Relaxed structures from a DFT study of these cases:
- H2O adsorbed on a full inhibitor layer of 3-hexyne (bound by hexyne → C6H9* + ½ H2; 2.8 per nm²) on bare TiN(100)
- the reaction C6H9* + H2O → hexyne + OH* at a full inhibitor layer of 3-hexyne (bound by hexyne → C6H9* + ½ H2; 2.8 per nm²) on bare TiN(100)

They can include metastable forms and reference structures, such as a clean host or a free molecule. Learned potentials proposed many of the starting structures, and made any amorphous part.

A slab (C30H45N80Ti80), relaxed in r2SCAN+rVV10 with the first 80 atoms held:
235
Lattice="13.3585 0 0 0 13.3585 0 0 0 27.5" pbc="T T F"
N 0 0 6
N 6.679 0 6
Ti 4.676 0.668 6
Ti 11.355 0.668 6
N 2.672 1.336 6
N 9.351 1.336 6
Ti 0.668 2.004 6
Ti 7.347 2.004 6
N 5.343 2.672 6
N 12.023 2.672 6
Ti 3.34 3.34 6
Ti 10.019 3.34 6
N 1.336 4.008 6
N 8.015 4.008 6
Ti 6.011 4.676 6
Ti 12.691 4.676 6
N 4.008 5.343 6
N 10.687 5.343 6
Ti 2.004 6.011 6
Ti 8.683 6.011 6
N 0 6.679 6
N 6.679 6.679 6
Ti 4.676 7.347 6
Ti 11.355 7.347 6
N 2.672 8.015 6
N 9.351 8.015 6
Ti 0.668 8.683 6
Ti 7.347 8.683 6
N 5.343 9.351 6
N 12.023 9.351 6
Ti 3.34 10.019 6
Ti 10.019 10.019 6
N 1.336 10.687 6
N 8.015 10.687 6
Ti 6.011 11.355 6
Ti 12.691 11.355 6
N 4.008 12.023 6
N 10.687 12.023 6
Ti 2.004 12.691 6
Ti 8.683 12.691 6
Ti 0 0 8.112
Ti 6.679 0 8.112
N 4.676 0.668 8.112
N 11.355 0.668 8.112
Ti 2.672 1.336 8.112
Ti 9.351 1.336 8.112
N 0.668 2.004 8.112
N 7.347 2.004 8.112
Ti 5.343 2.672 8.112
Ti 12.023 2.672 8.112
N 3.34 3.34 8.112
N 10.019 3.34 8.112
Ti 1.336 4.008 8.112
Ti 8.015 4.008 8.112
N 6.011 4.676 8.112
N 12.691 4.676 8.112
Ti 4.008 5.343 8.112
Ti 10.687 5.343 8.112
N 2.004 6.011 8.112
N 8.683 6.011 8.112
Ti 0 6.679 8.112
Ti 6.679 6.679 8.112
N 4.676 7.347 8.112
N 11.355 7.347 8.112
Ti 2.672 8.015 8.112
Ti 9.351 8.015 8.112
N 0.668 8.683 8.112
N 7.347 8.683 8.112
Ti 5.343 9.351 8.112
Ti 12.023 9.351 8.112
N 3.34 10.019 8.112
N 10.019 10.019 8.112
Ti 1.336 10.687 8.112
Ti 8.015 10.687 8.112
N 6.011 11.355 8.112
N 12.691 11.355 8.112
Ti 4.008 12.023 8.112
Ti 10.687 12.023 8.112
N 2.004 12.691 8.112
N 8.683 12.691 8.112
N 13.351 0.002 10.239
Ti 4.702 0.658 10.218
Ti 11.334 0.692 10.243
N 2.674 1.333 10.234
Ti 0.649 2.006 10.217
Ti 7.368 1.984 10.226
N 5.351 2.676 10.236
Ti 10.046 3.342 10.241
Ti 3.347 3.36 10.217
N 1.334 4.015 10.238
N 8.016 4.008 10.242
Ti 5.99 4.707 10.221
Ti 12.664 4.669 10.217
N 4.004 5.353 10.249
Ti 2.033 6.025 10.244
Ti 8.691 6.016 10.246
N 0.007 6.681 10.237
Ti 11.351 7.322 10.235
N 9.344 8.015 10.248
Ti 0.687 8.71 10.21
Ti 7.316 8.674 10.246
N 12.016 9.348 10.236
Ti 3.346 10 10.249
Ti 9.99 10.024 10.231
N 1.345 10.688 10.241
Ti 6.035 11.346 10.244
Ti 12.712 11.353 10.222
N 4.013 12.017 10.246
N 10.685 12.027 10.244
Ti 1.996 12.663 10.219
Ti 8.656 12.696 10.231
N 6.678 13.356 10.244
N 9.353 1.336 10.255
N 12.026 2.669 10.252
N 10.682 5.34 10.258
N 6.679 6.68 10.263
Ti 4.678 7.355 10.262
N 2.673 8.017 10.262
N 5.339 9.354 10.263
N 8.013 10.679 10.25
Ti 0.001 0 12.229
Ti 2.673 1.335 12.209
Ti 5.344 2.67 12.222
Ti 1.34 4.006 12.221
Ti 8.019 4.017 12.223
Ti 13.349 6.68 12.237
Ti 9.357 8.002 12.248
Ti 12.022 9.356 12.217
Ti 4.009 12.023 12.237
Ti 10.689 12.028 12.23
N 0.691 1.996 12.33
N 7.341 2.034 12.311
N 9.999 3.321 12.329
N 6.022 4.651 12.304
N 12.715 4.695 12.295
N 0.631 8.683 12.269
N 7.358 8.659 12.327
N 3.356 10.031 12.341
N 10.032 10.015 12.346
Ti 8.014 10.678 12.345
N 6.007 11.384 12.317
N 8.694 12.673 12.323
Ti 6.675 0.013 12.394
N 4.663 0.673 12.351
N 11.364 0.663 12.378
Ti 9.332 1.325 12.369
Ti 12.042 2.68 12.363
N 3.332 3.321 12.358
Ti 3.995 5.326 12.394
Ti 10.708 5.322 12.418
N 1.995 6.006 12.354
N 8.685 6.002 12.38
Ti 6.638 6.662 12.388
N 4.661 7.375 12.366
N 11.358 7.351 12.397
Ti 2.644 8.034 12.353
Ti 1.33 10.71 12.402
N 12.679 11.36 12.372
N 2.007 12.706 12.371
Ti 5.344 9.369 12.472
H 0.741 6.225 14.497
C 6.709 0.207 14.646
C 4.088 5.214 14.648
C 1.397 10.573 14.623
C 12.538 2.857 14.716
H 9.743 4.456 14.742
C 10.774 4.809 14.713
C 5.668 9.649 14.691
C 7.877 0.666 14.835
C 9.173 1.083 14.821
H 4.328 1.579 14.829
C 11.661 3.736 14.794
C 5.174 5.839 14.83
C 6.419 6.388 14.819
C 1.942 8.029 14.815
H 8.948 8.379 14.816
C 1.75 9.362 14.825
C 6.874 10.076 14.795
C 8.175 10.399 14.833
H 13.175 7.715 14.864
H 10.207 9.634 14.921
H 10.204 12.525 14.854
H 13.28 0.899 15.023
H 9.351 2.144 15.006
H 7.527 4.533 14.958
H 6.49 7.461 15.008
H 2.919 7.604 15.032
H 8.427 11.445 14.994
H 11.243 0.572 15.104
H 1.125 2.145 15.072
H 2.054 4.779 15.107
H 8.51 5.999 15.129
C 0.735 7.162 15.075
H 4.911 12.502 15.086
C 9.199 9.361 15.241
C 10.264 0.155 15.327
H 10.708 6.913 15.317
C 0.097 1.919 15.385
C 7.552 5.55 15.372
H 0.051 12.017 15.362
H 1.716 12.535 15.357
H 3.185 3.509 15.466
C 3.053 4.597 15.521
C 5.538 13.283 15.534
C 1.073 11.673 15.58
C 11.022 5.942 15.708
C 4.697 1.178 15.779
H 3.895 9.994 15.815
H 12.08 6.014 15.949
H 4.468 8.357 15.863
C 4.807 9.396 15.9
H 0.677 6.847 16.123
H 5.288 1.959 16.262
H 9.217 9.22 16.328
H 3.833 0.952 16.411
H 10.198 13.343 16.407
H 7.495 5.442 16.461
H 5.881 12.882 16.493
H 10.487 5.773 16.648
C 13.354 1.951 16.908
C 3.106 5.051 16.976
H 2.966 6.132 17.049
C 1.188 11.293 17.052
H 12.358 1.646 17.234
C 5.492 9.644 17.238
H 0.175 2.961 17.278
H 0.532 10.451 17.282
H 5.844 10.674 17.316
H 2.21 10.992 17.293
H 0.732 1.281 17.358
H 4.078 4.813 17.413
H 6.361 8.99 17.353
H 2.331 4.563 17.572
H 0.914 12.126 17.703
H 4.81 9.45 18.069

A slab (C30H47N80OTi80), relaxed in r2SCAN+rVV10 with the first 80 atoms held:
238
Lattice="13.3585 0 0 0 13.3585 0 0 0 27.5" pbc="T T F"
N 0 0 6
N 6.679 0 6
Ti 4.676 0.668 6
Ti 11.355 0.668 6
N 2.672 1.336 6
N 9.351 1.336 6
Ti 0.668 2.004 6
Ti 7.347 2.004 6
N 5.343 2.672 6
N 12.023 2.672 6
Ti 3.34 3.34 6
Ti 10.019 3.34 6
N 1.336 4.008 6
N 8.015 4.008 6
Ti 6.011 4.676 6
Ti 12.691 4.676 6
N 4.008 5.343 6
N 10.687 5.343 6
Ti 2.004 6.011 6
Ti 8.683 6.011 6
N 0 6.679 6
N 6.679 6.679 6
Ti 4.676 7.347 6
Ti 11.355 7.347 6
N 2.672 8.015 6
N 9.351 8.015 6
Ti 0.668 8.683 6
Ti 7.347 8.683 6
N 5.343 9.351 6
N 12.023 9.351 6
Ti 3.34 10.019 6
Ti 10.019 10.019 6
N 1.336 10.687 6
N 8.015 10.687 6
Ti 6.011 11.355 6
Ti 12.691 11.355 6
N 4.008 12.023 6
N 10.687 12.023 6
Ti 2.004 12.691 6
Ti 8.683 12.691 6
Ti 0 0 8.112
Ti 6.679 0 8.112
N 4.676 0.668 8.112
N 11.355 0.668 8.112
Ti 2.672 1.336 8.112
Ti 9.351 1.336 8.112
N 0.668 2.004 8.112
N 7.347 2.004 8.112
Ti 5.343 2.672 8.112
Ti 12.023 2.672 8.112
N 3.34 3.34 8.112
N 10.019 3.34 8.112
Ti 1.336 4.008 8.112
Ti 8.015 4.008 8.112
N 6.011 4.676 8.112
N 12.691 4.676 8.112
Ti 4.008 5.343 8.112
Ti 10.687 5.343 8.112
N 2.004 6.011 8.112
N 8.683 6.011 8.112
Ti 0 6.679 8.112
Ti 6.679 6.679 8.112
N 4.676 7.347 8.112
N 11.355 7.347 8.112
Ti 2.672 8.015 8.112
Ti 9.351 8.015 8.112
N 0.668 8.683 8.112
N 7.347 8.683 8.112
Ti 5.343 9.351 8.112
Ti 12.023 9.351 8.112
N 3.34 10.019 8.112
N 10.019 10.019 8.112
Ti 1.336 10.687 8.112
Ti 8.015 10.687 8.112
N 6.011 11.355 8.112
N 12.691 11.355 8.112
Ti 4.008 12.023 8.112
Ti 10.687 12.023 8.112
N 2.004 12.691 8.112
N 8.683 12.691 8.112
N 13.353 0.003 10.239
Ti 4.707 0.673 10.224
Ti 11.338 0.69 10.241
N 2.675 1.333 10.236
Ti 0.649 2.007 10.216
Ti 7.351 1.989 10.235
N 5.351 2.675 10.236
Ti 10.047 3.341 10.241
Ti 3.362 3.355 10.222
N 1.337 4.014 10.238
N 8.015 4.008 10.24
Ti 5.984 4.69 10.23
Ti 12.661 4.669 10.214
N 4.004 5.354 10.247
Ti 2.03 6.026 10.244
Ti 8.69 6.016 10.246
N 0.006 6.681 10.235
Ti 11.352 7.322 10.234
N 9.345 8.014 10.246
Ti 0.688 8.711 10.209
Ti 7.319 8.679 10.242
N 12.016 9.348 10.236
Ti 3.344 9.999 10.248
Ti 9.991 10.022 10.229
N 1.345 10.689 10.24
N 8.014 10.681 10.249
Ti 6.033 11.345 10.245
Ti 12.712 11.353 10.222
N 4.014 12.02 10.247
N 10.685 12.026 10.243
Ti 1.997 12.663 10.219
Ti 8.659 12.695 10.232
N 6.678 13.355 10.243
N 9.349 1.336 10.256
N 12.027 2.669 10.25
N 10.68 5.34 10.257
N 6.678 6.677 10.263
Ti 4.679 7.357 10.261
N 2.673 8.016 10.261
N 5.339 9.353 10.26
Ti 0.001 0 12.228
Ti 2.673 1.336 12.212
Ti 1.337 4.007 12.219
Ti 8.022 4.019 12.218
Ti 13.349 6.68 12.233
Ti 9.359 8 12.245
Ti 12.022 9.357 12.215
Ti 4.007 12.022 12.237
Ti 10.689 12.028 12.229
N 4.661 0.665 12.35
N 0.691 1.996 12.329
N 7.349 2.027 12.311
Ti 5.335 2.662 12.307
N 10 3.322 12.332
N 6.024 4.663 12.304
N 12.714 4.695 12.293
Ti 2.643 8.036 12.349
N 0.631 8.684 12.268
N 7.36 8.657 12.323
N 3.355 10.03 12.341
N 10.033 10.014 12.345
Ti 8.017 10.672 12.342
N 6.006 11.379 12.32
N 8.696 12.672 12.328
Ti 6.68 -0.001 12.38
N 11.363 0.663 12.378
Ti 9.339 1.326 12.36
Ti 12.043 2.68 12.363
N 3.322 3.328 12.354
Ti 3.989 5.334 12.382
Ti 10.708 5.32 12.413
N 1.992 6.007 12.355
N 8.685 6.002 12.382
Ti 6.644 6.668 12.37
N 4.661 7.373 12.364
N 11.359 7.352 12.395
Ti 1.331 10.71 12.398
N 12.679 11.36 12.372
N 2.006 12.706 12.371
Ti 5.345 9.368 12.463
O 5.4 2.714 14.48
H 0.682 6.26 14.482
C 1.399 10.579 14.623
C 6.74 0.165 14.652
C 12.539 2.861 14.708
H 9.749 4.469 14.749
C 10.781 4.816 14.722
C 4.095 5.293 14.651
C 5.682 9.617 14.684
H 6.208 2.255 14.778
H 5.416 3.653 14.753
C 11.665 3.743 14.797
C 1.928 8.034 14.817
H 9.002 8.382 14.826
C 1.749 9.368 14.824
C 6.89 10.037 14.793
C 8.184 10.383 14.84
C 7.889 0.675 14.861
C 9.18 1.099 14.86
C 5.205 5.881 14.864
C 6.446 6.42 14.873
H 13.158 7.758 14.904
H 10.231 9.663 14.929
H 10.184 12.53 14.892
H 13.293 0.909 15.027
H 9.368 2.16 15.029
H 7.593 4.581 14.986
H 6.523 7.497 15.026
H 2.902 7.598 15.025
H 8.417 11.435 14.991
H 4.688 0.289 15.134
H 11.251 0.566 15.086
H 1.126 2.164 15.084
H 2.056 4.933 15.139
H 8.545 6.057 15.133
C 0.711 7.184 15.081
C 10.274 0.166 15.347
H 10.766 6.93 15.303
C 9.23 9.37 15.251
H 0.057 12.039 15.338
C 0.098 1.931 15.39
C 7.598 5.599 15.401
H 5.416 12.084 15.415
H 1.731 12.527 15.388
H 3.143 3.627 15.499
C 5.587 13.16 15.53
C 3.047 4.72 15.55
C 1.065 11.675 15.582
C 11.038 5.953 15.71
H 3.917 9.999 15.808
H 4.45 8.349 15.851
C 4.815 9.378 15.892
H 12.09 5.994 15.98
H 0.673 6.842 16.121
H 9.25 9.23 16.338
H 10.239 0.017 16.432
H 7.57 5.494 16.492
H 10.474 5.81 16.638
C 13.342 1.964 16.911
C 5.772 0.156 17.002
C 3.128 5.183 17.001
H 5.897 1.234 17.13
H 3.021 6.268 17.069
C 1.129 11.275 17.052
H 12.345 1.658 17.23
C 5.505 9.604 17.233
H 0.158 2.976 17.281
H 6.36 8.932 17.344
H 0.447 10.446 17.253
H 5.877 10.626 17.32
H 2.136 10.945 17.317
H 0.718 1.298 17.369
H 4.095 4.919 17.434
H 6.662 13.027 17.406
H 2.345 4.722 17.608
H 4.909 13.201 17.594
H 0.858 12.107 17.706
H 4.818 9.418 18.062

A slab (C30H47N80OTi80), relaxed in r2SCAN+rVV10 with the first 80 atoms held:
238
Lattice="13.3585 0 0 0 13.3585 0 0 0 27.5" pbc="T T F"
N 0 0 6
N 6.679 0 6
Ti 4.676 0.668 6
Ti 11.355 0.668 6
N 2.672 1.336 6
N 9.351 1.336 6
Ti 0.668 2.004 6
Ti 7.347 2.004 6
N 5.343 2.672 6
N 12.023 2.672 6
Ti 3.34 3.34 6
Ti 10.019 3.34 6
N 1.336 4.008 6
N 8.015 4.008 6
Ti 6.011 4.676 6
Ti 12.691 4.676 6
N 4.008 5.343 6
N 10.687 5.343 6
Ti 2.004 6.011 6
Ti 8.683 6.011 6
N 0 6.679 6
N 6.679 6.679 6
Ti 4.676 7.347 6
Ti 11.355 7.347 6
N 2.672 8.015 6
N 9.351 8.015 6
Ti 0.668 8.683 6
Ti 7.347 8.683 6
N 5.343 9.351 6
N 12.023 9.351 6
Ti 3.34 10.019 6
Ti 10.019 10.019 6
N 1.336 10.687 6
N 8.015 10.687 6
Ti 6.011 11.355 6
Ti 12.691 11.355 6
N 4.008 12.023 6
N 10.687 12.023 6
Ti 2.004 12.691 6
Ti 8.683 12.691 6
Ti 0 0 8.112
Ti 6.679 0 8.112
N 4.676 0.668 8.112
N 11.355 0.668 8.112
Ti 2.672 1.336 8.112
Ti 9.351 1.336 8.112
N 0.668 2.004 8.112
N 7.347 2.004 8.112
Ti 5.343 2.672 8.112
Ti 12.023 2.672 8.112
N 3.34 3.34 8.112
N 10.019 3.34 8.112
Ti 1.336 4.008 8.112
Ti 8.015 4.008 8.112
N 6.011 4.676 8.112
N 12.691 4.676 8.112
Ti 4.008 5.343 8.112
Ti 10.687 5.343 8.112
N 2.004 6.011 8.112
N 8.683 6.011 8.112
Ti 0 6.679 8.112
Ti 6.679 6.679 8.112
N 4.676 7.347 8.112
N 11.355 7.347 8.112
Ti 2.672 8.015 8.112
Ti 9.351 8.015 8.112
N 0.668 8.683 8.112
N 7.347 8.683 8.112
Ti 5.343 9.351 8.112
Ti 12.023 9.351 8.112
N 3.34 10.019 8.112
N 10.019 10.019 8.112
Ti 1.336 10.687 8.112
Ti 8.015 10.687 8.112
N 6.011 11.355 8.112
N 12.691 11.355 8.112
Ti 4.008 12.023 8.112
Ti 10.687 12.023 8.112
N 2.004 12.691 8.112
N 8.683 12.691 8.112
N 13.354 0.002 10.238
Ti 4.708 0.669 10.223
Ti 11.338 0.69 10.239
N 2.675 1.334 10.233
Ti 0.648 2.008 10.216
Ti 7.35 1.987 10.238
N 5.35 2.674 10.236
N 12.026 2.669 10.249
Ti 10.047 3.342 10.241
Ti 3.363 3.355 10.222
N 1.337 4.014 10.238
N 8.015 4.007 10.24
Ti 5.984 4.691 10.229
Ti 12.661 4.67 10.213
N 4.004 5.354 10.247
Ti 2.03 6.025 10.243
Ti 8.69 6.015 10.246
N 0.006 6.682 10.234
Ti 11.352 7.322 10.234
N 9.345 8.014 10.246
Ti 0.689 8.711 10.208
Ti 7.318 8.679 10.243
N 12.016 9.348 10.235
Ti 9.991 10.022 10.228
N 1.346 10.689 10.24
Ti 12.712 11.353 10.221
N 4.015 12.02 10.246
N 10.685 12.026 10.242
Ti 2.002 12.662 10.221
Ti 8.657 12.694 10.233
N 6.679 13.354 10.248
N 9.349 1.336 10.255
N 10.68 5.341 10.257
N 6.678 6.677 10.263
Ti 4.678 7.356 10.263
N 2.673 8.017 10.262
N 5.339 9.354 10.262
Ti 3.346 10.003 10.254
N 8.013 10.68 10.251
Ti 6.03 11.348 10.251
Ti 0.002 0 12.226
Ti 2.67 1.339 12.207
Ti 1.337 4.008 12.218
Ti 8.022 4.019 12.219
Ti 13.349 6.68 12.233
Ti 9.359 8 12.245
Ti 12.022 9.357 12.214
Ti 10.689 12.027 12.227
N 4.665 0.67 12.332
Ti 9.338 1.325 12.35
N 0.69 1.997 12.328
N 7.348 2.026 12.317
Ti 5.335 2.661 12.306
N 10 3.322 12.331
N 6.023 4.66 12.304
N 12.714 4.695 12.291
N 0.631 8.684 12.265
N 7.359 8.657 12.324
N 3.353 10.03 12.349
N 10.032 10.015 12.345
Ti 8.017 10.672 12.345
N 6.009 11.377 12.324
Ti 4.007 12.029 12.252
N 8.698 12.672 12.328
N 11.365 0.664 12.372
Ti 12.045 2.681 12.359
N 3.322 3.328 12.353
Ti 3.989 5.333 12.383
Ti 10.708 5.321 12.414
N 1.992 6.007 12.354
N 8.686 6.002 12.382
Ti 6.644 6.667 12.369
N 4.661 7.372 12.366
N 11.358 7.352 12.395
Ti 2.642 8.036 12.351
Ti 1.33 10.71 12.397
N 12.678 11.361 12.369
N 2.005 12.708 12.371
Ti 6.679 13.355 12.399
Ti 5.345 9.366 12.462
O 5.383 2.673 14.484
H 0.678 6.244 14.47
C 1.34 10.569 14.621
H 4.428 11.908 14.648
C 6.81 0.152 14.681
C 12.56 2.866 14.715
H 9.758 4.449 14.737
C 10.787 4.809 14.717
C 4.094 5.281 14.653
C 5.673 9.592 14.694
C 7.962 0.686 14.849
H 6.195 2.205 14.758
H 5.41 3.607 14.77
C 11.68 3.741 14.795
C 1.9 8.032 14.823
H 8.974 8.37 14.805
C 1.709 9.365 14.829
C 6.872 10.033 14.809
C 8.169 10.377 14.847
H 3.952 0.269 14.859
C 9.245 1.105 14.871
C 5.208 5.862 14.864
C 6.454 6.393 14.869
H 13.129 7.735 14.871
H 10.212 9.643 14.919
H 10.195 12.511 14.886
H 11.312 0.518 15.007
H 13.328 0.917 15.024
H 9.45 2.163 15.038
H 7.593 4.547 14.957
H 6.54 7.467 15.031
H 8.411 11.425 15.014
H 1.155 2.179 15.071
H 2.053 4.922 15.134
H 8.549 6.019 15.129
C 0.685 7.171 15.065
H 2.871 7.604 15.056
C 9.211 9.352 15.241
C 10.338 0.151 15.318
H 10.741 6.914 15.321
H 13.268 11.952 15.307
C 4.427 12.768 15.334
C 0.13 1.94 15.385
C 7.601 5.559 15.388
H 1.55 12.541 15.363
H 3.139 3.619 15.503
C 3.043 4.711 15.549
C 0.937 11.654 15.563
C 11.024 5.937 15.72
H 4.5 8.216 15.778
H 3.874 9.834 15.81
C 5.848 13.09 15.77
C 4.803 9.262 15.877
H 12.073 5.989 15.997
H 0.632 6.832 16.106
H 6.277 12.199 16.239
H 3.823 12.468 16.193
H 9.235 9.198 16.326
H 10.347 0.022 16.406
H 7.57 5.436 16.477
H 5.813 0.5 16.55
H 10.456 5.777 16.643
C 0.029 1.971 16.908
C 3.117 5.181 16.999
C 1.013 11.276 17.039
H 3.004 6.266 17.062
H 12.395 1.658 17.234
C 5.455 9.449 17.241
H 0.374 10.415 17.246
H 0.201 2.983 17.278
H 6.358 8.837 17.326
H 2.034 11 17.312
H 0.772 1.307 17.358
H 4.084 4.924 17.436
H 5.746 10.488 17.409
H 2.333 4.72 17.604
H 0.696 12.101 17.681
H 4.771 9.156 18.042

A slab (C30H45N80Ti80), relaxed in r2SCAN+rVV10 with the first 80 atoms held:
235
Lattice="13.3585 0 0 0 13.3585 0 0 0 27.5" pbc="T T F"
N 0 0 6
N 6.679 0 6
Ti 4.676 0.668 6
Ti 11.355 0.668 6
N 2.672 1.336 6
N 9.351 1.336 6
Ti 0.668 2.004 6
Ti 7.347 2.004 6
N 5.343 2.672 6
N 12.023 2.672 6
Ti 3.34 3.34 6
Ti 10.019 3.34 6
N 1.336 4.008 6
N 8.015 4.008 6
Ti 6.011 4.676 6
Ti 12.691 4.676 6
N 4.008 5.343 6
N 10.687 5.343 6
Ti 2.004 6.011 6
Ti 8.683 6.011 6
N 0 6.679 6
N 6.679 6.679 6
Ti 4.676 7.347 6
Ti 11.355 7.347 6
N 2.672 8.015 6
N 9.351 8.015 6
Ti 0.668 8.683 6
Ti 7.347 8.683 6
N 5.343 9.351 6
N 12.023 9.351 6
Ti 3.34 10.019 6
Ti 10.019 10.019 6
N 1.336 10.687 6
N 8.015 10.687 6
Ti 6.011 11.355 6
Ti 12.691 11.355 6
N 4.008 12.023 6
N 10.687 12.023 6
Ti 2.004 12.691 6
Ti 8.683 12.691 6
Ti 0 0 8.112
Ti 6.679 0 8.112
N 4.676 0.668 8.112
N 11.355 0.668 8.112
Ti 2.672 1.336 8.112
Ti 9.351 1.336 8.112
N 0.668 2.004 8.112
N 7.347 2.004 8.112
Ti 5.343 2.672 8.112
Ti 12.023 2.672 8.112
N 3.34 3.34 8.112
N 10.019 3.34 8.112
Ti 1.336 4.008 8.112
Ti 8.015 4.008 8.112
N 6.011 4.676 8.112
N 12.691 4.676 8.112
Ti 4.008 5.343 8.112
Ti 10.687 5.343 8.112
N 2.004 6.011 8.112
N 8.683 6.011 8.112
Ti 0 6.679 8.112
Ti 6.679 6.679 8.112
N 4.676 7.347 8.112
N 11.355 7.347 8.112
Ti 2.672 8.015 8.112
Ti 9.351 8.015 8.112
N 0.668 8.683 8.112
N 7.347 8.683 8.112
Ti 5.343 9.351 8.112
Ti 12.023 9.351 8.112
N 3.34 10.019 8.112
N 10.019 10.019 8.112
Ti 1.336 10.687 8.112
Ti 8.015 10.687 8.112
N 6.011 11.355 8.112
N 12.691 11.355 8.112
Ti 4.008 12.023 8.112
Ti 10.687 12.023 8.112
N 2.004 12.691 8.112
N 8.683 12.691 8.112
N 13.351 0.002 10.239
Ti 4.702 0.658 10.217
Ti 11.334 0.692 10.243
N 2.674 1.333 10.233
Ti 0.649 2.006 10.217
Ti 7.368 1.984 10.226
N 5.352 2.675 10.236
Ti 10.047 3.343 10.241
Ti 3.348 3.359 10.217
N 1.334 4.015 10.238
N 8.016 4.008 10.242
Ti 5.989 4.708 10.221
Ti 12.664 4.668 10.217
N 4.004 5.353 10.249
Ti 2.033 6.026 10.244
Ti 8.69 6.016 10.247
N 0.006 6.681 10.237
Ti 11.351 7.322 10.236
N 9.344 8.014 10.248
Ti 0.688 8.71 10.21
Ti 7.316 8.674 10.246
N 12.016 9.348 10.237
Ti 3.346 10 10.25
Ti 9.989 10.023 10.23
N 1.346 10.688 10.24
Ti 6.035 11.347 10.245
Ti 12.712 11.352 10.222
N 4.014 12.017 10.246
N 10.685 12.026 10.244
Ti 1.996 12.663 10.219
Ti 8.657 12.696 10.232
N 6.678 13.356 10.244
N 9.353 1.336 10.254
N 12.027 2.669 10.252
N 10.681 5.341 10.258
N 6.679 6.68 10.263
Ti 4.678 7.355 10.262
N 2.673 8.016 10.262
N 5.339 9.354 10.263
N 8.014 10.679 10.25
Ti 0.002 -0.001 12.229
Ti 2.674 1.335 12.209
Ti 5.345 2.67 12.222
Ti 1.339 4.006 12.221
Ti 8.019 4.018 12.224
Ti 13.349 6.681 12.236
Ti 9.357 8 12.248
Ti 12.021 9.357 12.217
Ti 4.008 12.023 12.237
Ti 10.69 12.028 12.23
N 0.692 1.996 12.33
N 7.341 2.034 12.311
N 9.999 3.322 12.332
N 6.022 4.65 12.305
N 12.714 4.695 12.294
N 0.632 8.683 12.269
N 7.357 8.659 12.328
N 3.356 10.031 12.341
N 10.032 10.015 12.346
Ti 8.015 10.677 12.345
N 6.007 11.384 12.317
N 8.694 12.672 12.324
Ti 6.676 0.013 12.394
N 4.664 0.673 12.35
N 11.365 0.663 12.377
Ti 9.332 1.327 12.37
Ti 12.044 2.679 12.366
N 3.333 3.321 12.358
Ti 3.994 5.324 12.395
Ti 10.708 5.319 12.415
N 1.995 6.005 12.353
N 8.684 6.002 12.379
Ti 6.636 6.663 12.387
N 4.66 7.375 12.367
N 11.358 7.352 12.396
Ti 2.645 8.034 12.353
Ti 1.329 10.708 12.4
N 12.68 11.36 12.373
N 2.007 12.706 12.371
Ti 5.345 9.371 12.473
H 0.732 6.231 14.481
C 6.706 0.208 14.647
C 4.083 5.212 14.646
C 1.401 10.569 14.622
C 12.531 2.864 14.705
C 10.772 4.817 14.723
C 5.667 9.655 14.692
C 7.874 0.666 14.836
C 9.171 1.083 14.819
H 4.337 1.6 14.823
C 11.658 3.747 14.799
H 9.74 4.468 14.752
C 5.168 5.838 14.832
C 6.412 6.392 14.822
C 1.943 8.025 14.814
H 8.952 8.386 14.83
C 1.752 9.358 14.823
C 6.875 10.079 14.796
C 8.175 10.403 14.836
H 10.201 12.524 14.849
H 13.175 7.719 14.879
H 10.208 9.644 14.923
H 13.278 0.908 15.028
H 9.349 2.143 15.01
H 7.522 4.538 14.967
H 6.477 7.463 15.016
H 2.92 7.597 15.026
H 8.425 11.451 14.988
H 11.24 0.57 15.098
H 1.115 2.161 15.095
H 2.047 4.797 15.11
H 8.504 6.007 15.123
C 0.735 7.159 15.072
H 4.898 12.518 15.079
C 9.202 9.371 15.248
C 10.262 0.154 15.323
H 10.743 6.934 15.285
H 0.079 12.053 15.327
C 0.083 1.93 15.393
H 3.162 3.506 15.444
C 7.548 5.558 15.374
H 1.761 12.512 15.383
C 3.045 4.594 15.516
C 5.53 13.293 15.53
C 1.08 11.672 15.577
C 11.024 5.964 15.701
C 4.699 1.194 15.773
H 3.901 10.021 15.82
H 4.454 8.376 15.867
C 4.806 9.411 15.903
H 12.077 6.015 15.967
H 0.687 6.827 16.115
H 5.295 1.969 16.26
H 9.224 9.237 16.336
H 3.831 0.976 16.402
H 10.197 13.341 16.403
H 7.497 5.458 16.465
H 5.866 12.887 16.49
H 10.463 5.825 16.63
C 13.316 1.962 16.913
C 3.111 5.026 16.978
C 1.129 11.277 17.049
H 2.987 6.107 17.068
H 12.315 1.661 17.225
C 5.498 9.651 17.239
H 0.134 2.973 17.285
H 0.427 10.465 17.251
H 5.866 10.676 17.314
H 2.128 10.926 17.32
H 0.685 1.292 17.377
H 4.081 4.767 17.406
H 6.357 8.984 17.354
H 2.332 4.539 17.57
H 0.874 12.118 17.697
H 4.815 9.469 18.072
